Relaxed point defects in TeSn2I6Cd3Br2 (P-3m1)

Each is one defect in a periodic cell, named by the atoms that it adds and removes. Nearby atoms may have rearranged, and its site needn't be the most stable one. Unless it was free, the lattice is the bulk crystal's, which may come from another functional.

One interstitial H atom (Br14Cd21HI42Sn14Te7, charge +1), loosely relaxed in r2SCAN+rVV10:
99
Lattice="-10.6771 3.6986 0 -8.5417 -7.3973 0 -2.1354 -3.6986 30.7534" pbc="T T T"
Te -10.679 3.686 0.019
Te -6.396 -3.74 0.102
Te -8.562 -0.012 0.052
Te -4.252 0.016 0.054
Sn -6.412 -1.232 1.943
Sn -8.565 2.467 1.94
Sn -12.832 -4.94 2.024
Sn -8.554 -4.95 1.954
Sn -14.958 -1.235 2.014
Sn -10.676 -1.225 2.009
Sn -2.15 -1.224 1.964
I -10.698 -6.197 3.938
I -4.292 -2.482 3.921
I -17.106 -2.444 3.91
I -8.589 -2.42 3.904
I -10.659 1.235 3.922
I -6.371 1.276 3.916
I -12.804 -2.475 3.971
I -17.077 -4.927 7.301
I -12.804 -4.935 7.307
I -8.534 -4.924 7.299
I -14.941 -1.231 7.305
I -10.671 -1.224 7.307
I -6.396 -1.23 7.302
I -2.124 -1.228 7.307
Cd -8.533 -7.397 9.034
Cd -14.941 -3.701 9.031
Cd -10.67 -3.7 9.029
Cd -6.4 -3.7 9.032
Cd -12.805 0 9.038
Cd -8.535 0 9.033
Cd -4.264 -0.002 9.039
I -14.945 -6.17 10.733
I -10.668 -6.167 10.731
I -6.397 -6.169 10.731
I -12.802 -2.473 10.728
I -8.536 -2.473 10.727
I -4.265 -2.472 10.732
I -10.668 1.23 10.734
Br -10.677 -8.63 13.94
Br -17.082 -4.93 13.942
Br -12.811 -4.931 13.941
Br -8.542 -4.929 13.934
Br -14.941 -1.232 13.94
Br -10.676 -1.234 13.934
Br -6.406 -1.232 13.932
Cd -12.812 -7.398 15.361
Cd -8.543 -7.397 15.36
Cd -14.945 -3.699 15.364
Cd -10.674 -3.699 15.361
Cd -6.407 -3.693 15.354
Cd -12.812 -0.001 15.363
Cd -8.544 -0.004 15.356
Br -14.952 -6.174 16.797
Br -10.673 -6.168 16.802
Br -6.407 -6.156 16.793
Br -12.806 -2.469 16.803
Br -8.543 -2.467 16.8
Br -4.279 -2.463 16.8
Br -10.682 1.224 16.799
I -17.1 -4.892 19.942
I -10.698 -8.67 20.009
I -12.841 -4.977 19.993
I -8.561 -4.947 20.036
I -14.929 -1.257 19.995
I -10.669 -1.266 20.036
I -6.44 -1.279 20.028
Cd -17.098 -7.284 21.602
Cd -12.844 -7.464 21.706
Cd -8.577 -7.431 21.7
Cd -10.736 -3.765 21.693
Cd -6.375 -3.772 21.7
Cd -14.935 -3.734 21.693
Cd -12.818 -0.037 21.728
I -19.212 -6.203 23.433
I -14.985 -6.22 23.425
I -10.728 -6.228 23.424
I -6.398 -6.236 23.412
I -12.818 -2.519 23.45
I -8.56 -2.497 23.438
I -4.286 -2.536 23.458
H -8.557 -3.772 25.187
I -8.545 -4.924 26.516
I -14.959 -8.674 26.864
I -10.689 -8.655 26.874
I -12.769 -4.979 26.892
I -4.28 -5.006 26.895
I -17.078 -4.92 26.868
I -10.648 -1.231 26.88
Sn -12.796 -9.892 28.814
Sn -19.203 -6.172 28.84
Sn -14.947 -6.179 28.784
Sn -12.786 -2.486 28.825
Sn -10.699 -6.217 28.922
Sn -6.36 -6.195 28.927
Sn -8.526 -2.446 28.899
Te -17.066 -7.429 30.744
Te -12.779 -7.374 30.691
Te -14.995 -3.692 30.695

One interstitial H atom (Br14Cd21HI42Sn14Te7, charge -1), relaxed in r2SCAN+rVV10:
99
Lattice="-10.6771 3.6986 0 -8.5417 -7.3973 0 -2.1354 -3.6986 30.7534" pbc="T T T"
H -17.097 -2.481 1.487
Sn -8.236 -5.116 1.923
Sn -12.732 -4.93 1.906
Sn -17.113 -4.569 1.872
Sn -15.291 -1.409 1.923
Sn -2.203 -1.31 1.927
Sn -10.689 -1.226 1.908
Sn -6.46 -1.136 1.902
I -8.542 -2.45 3.849
I -12.823 -2.446 3.846
I -6.396 1.318 3.841
I -10.654 -6.194 3.854
I -4.338 -2.461 3.862
I -10.686 1.257 3.867
I -17.074 -2.451 4.408
I -17.083 -4.971 7.344
I -12.814 -4.931 7.296
I -8.569 -4.903 7.344
I -14.905 -1.206 7.347
I -10.677 -1.225 7.304
I -6.396 -1.232 7.299
I -2.127 -1.213 7.304
Cd -8.545 -7.397 9.013
Cd -14.937 -3.705 9.002
Cd -10.688 -3.69 9.016
Cd -6.401 -3.687 9.009
Cd -12.799 0.014 9.022
Cd -8.54 -0.014 9.019
Cd -4.269 0.002 9.003
I -14.94 -6.167 10.746
I -10.682 -6.173 10.747
I -6.398 -6.168 10.731
I -8.535 -2.46 10.749
I -12.806 -2.478 10.75
I -4.275 -2.459 10.752
I -10.687 1.229 10.757
Br -17.083 -4.931 13.95
Br -8.541 -4.931 13.948
Br -14.948 -1.233 13.949
Br -10.678 -8.63 13.954
Br -12.811 -4.931 13.953
Br -10.678 -1.233 13.95
Br -6.406 -1.231 13.954
Cd -12.813 -7.396 15.38
Cd -8.542 -7.397 15.377
Cd -14.949 -3.698 15.378
Cd -10.677 -3.699 15.378
Cd -6.407 -3.699 15.376
Cd -12.813 -0.001 15.378
Cd -8.543 -0.001 15.378
Br -14.949 -6.164 16.809
Br -10.676 -6.164 16.811
Br -6.408 -6.164 16.807
Br -12.815 -2.466 16.809
Br -8.543 -2.468 16.808
Br -4.272 -2.467 16.808
Br -10.677 1.232 16.808
I -10.676 -8.627 20.016
I -17.088 -4.923 20.014
I -12.81 -4.927 20.021
I -8.539 -4.922 20.025
I -14.956 -1.226 20.017
I -10.679 -1.228 20.014
I -6.405 -1.23 20.021
Cd -17.089 -7.395 21.746
Cd -14.947 -3.696 21.746
Cd -12.814 0.001 21.746
Cd -12.813 -7.398 21.752
Cd -8.541 -7.401 21.752
Cd -10.677 -3.697 21.753
Cd -6.408 -3.697 21.761
I -14.957 -6.166 23.441
I -10.675 -6.175 23.441
I -6.4 -6.175 23.447
I -12.812 -2.464 23.442
I -8.549 -2.465 23.448
I -4.27 -2.466 23.447
I -19.223 -6.173 23.451
I -12.806 -4.935 26.738
I -14.97 -8.645 26.761
I -10.652 -8.624 26.84
I -8.514 -4.971 26.767
I -4.252 -4.929 26.786
I -17.063 -4.975 26.863
I -10.706 -1.243 26.855
Sn -12.839 -9.83 28.753
Sn -19.212 -6.174 28.844
Sn -14.837 -6.208 28.824
Sn -6.36 -6.171 28.787
Sn -10.685 -6.085 28.802
Sn -12.879 -2.531 28.835
Sn -8.546 -2.514 28.766
Te -16.981 -7.455 30.63
Te -8.551 -7.271 30.645
Te -2.258 -3.747 30.63
Te -12.703 -7.412 30.749
Te -15.018 -3.775 30.745
Te -6.399 -3.694 30.715
Te -10.693 -3.604 30.738

One interstitial H atom (Br14Cd21HI42Sn14Te7, atomic moments summing to 0.7 μB), relaxed in r2SCAN+rVV10:
99
Lattice="-10.6771 3.6986 0 -8.5417 -7.3973 0 -2.1354 -3.6986 30.7534" pbc="T T T"
H -17.105 -2.473 1.473
Sn -8.228 -5.106 1.938
Sn -12.735 -4.916 1.921
Sn -17.113 -4.526 1.898
Sn -15.273 -1.388 1.932
Sn -2.201 -1.283 1.932
Sn -10.685 -1.21 1.915
Sn -6.455 -1.117 1.914
I -12.81 -2.453 3.84
I -4.333 -2.464 3.846
I -8.532 -2.441 3.833
I -6.394 1.324 3.834
I -10.658 -6.196 3.851
I -10.709 1.257 3.851
I -17.071 -2.438 4.384
I -17.083 -4.963 7.341
I -12.812 -4.928 7.297
I -8.564 -4.903 7.342
I -14.905 -1.204 7.346
I -10.676 -1.223 7.307
I -6.395 -1.229 7.303
I -2.126 -1.213 7.306
Cd -8.545 -7.395 9.034
Cd -14.936 -3.704 9.022
Cd -10.688 -3.689 9.037
Cd -6.399 -3.685 9.032
Cd -12.796 0.015 9.045
Cd -8.539 -0.013 9.04
Cd -4.267 0.003 9.024
I -14.941 -6.167 10.743
I -10.679 -6.168 10.745
I -6.396 -6.166 10.731
I -8.536 -2.464 10.748
I -12.809 -2.475 10.75
I -4.271 -2.459 10.751
I -10.681 1.233 10.757
Br -8.541 -4.932 13.95
Br -10.678 -8.63 13.955
Br -17.084 -4.931 13.951
Br -12.812 -4.932 13.954
Br -14.948 -1.234 13.95
Br -10.678 -1.234 13.952
Br -6.407 -1.232 13.954
Cd -12.813 -7.397 15.381
Cd -8.543 -7.397 15.378
Cd -14.949 -3.699 15.379
Cd -10.678 -3.699 15.379
Cd -6.408 -3.699 15.377
Cd -12.814 -0.001 15.379
Cd -8.543 -0.001 15.378
Br -14.95 -6.164 16.81
Br -10.677 -6.164 16.812
Br -6.409 -6.165 16.809
Br -12.815 -2.467 16.81
Br -8.544 -2.468 16.81
Br -4.273 -2.467 16.809
Br -10.678 1.232 16.809
I -10.679 -8.628 20.017
I -17.088 -4.924 20.016
I -12.811 -4.927 20.023
I -8.541 -4.924 20.028
I -14.956 -1.227 20.019
I -10.68 -1.23 20.017
I -6.405 -1.23 20.022
Cd -17.089 -7.396 21.726
Cd -12.815 -7.399 21.732
Cd -8.543 -7.402 21.732
Cd -14.947 -3.696 21.727
Cd -10.678 -3.697 21.734
Cd -6.409 -3.698 21.741
Cd -12.815 0 21.726
I -19.225 -6.176 23.45
I -14.957 -6.167 23.442
I -10.679 -6.178 23.443
I -6.402 -6.176 23.448
I -12.813 -2.467 23.447
I -4.271 -2.471 23.449
I -8.548 -2.466 23.451
I -14.966 -8.647 26.774
I -10.657 -8.638 26.836
I -8.515 -4.974 26.777
I -12.81 -4.942 26.756
I -4.252 -4.947 26.801
I -17.072 -4.972 26.854
I -10.701 -1.244 26.853
Sn -12.836 -9.849 28.749
Sn -19.211 -6.181 28.823
Sn -14.845 -6.218 28.823
Sn -6.368 -6.19 28.779
Sn -10.685 -6.105 28.796
Sn -12.871 -2.545 28.832
Sn -8.548 -2.525 28.76
Te -16.982 -7.461 30.637
Te -2.262 -3.756 30.629
Te -12.72 -7.416 30.732
Te -8.553 -7.27 30.653
Te -15.009 -3.771 30.737
Te -6.402 -3.691 30.702
Te -10.69 -3.629 30.723
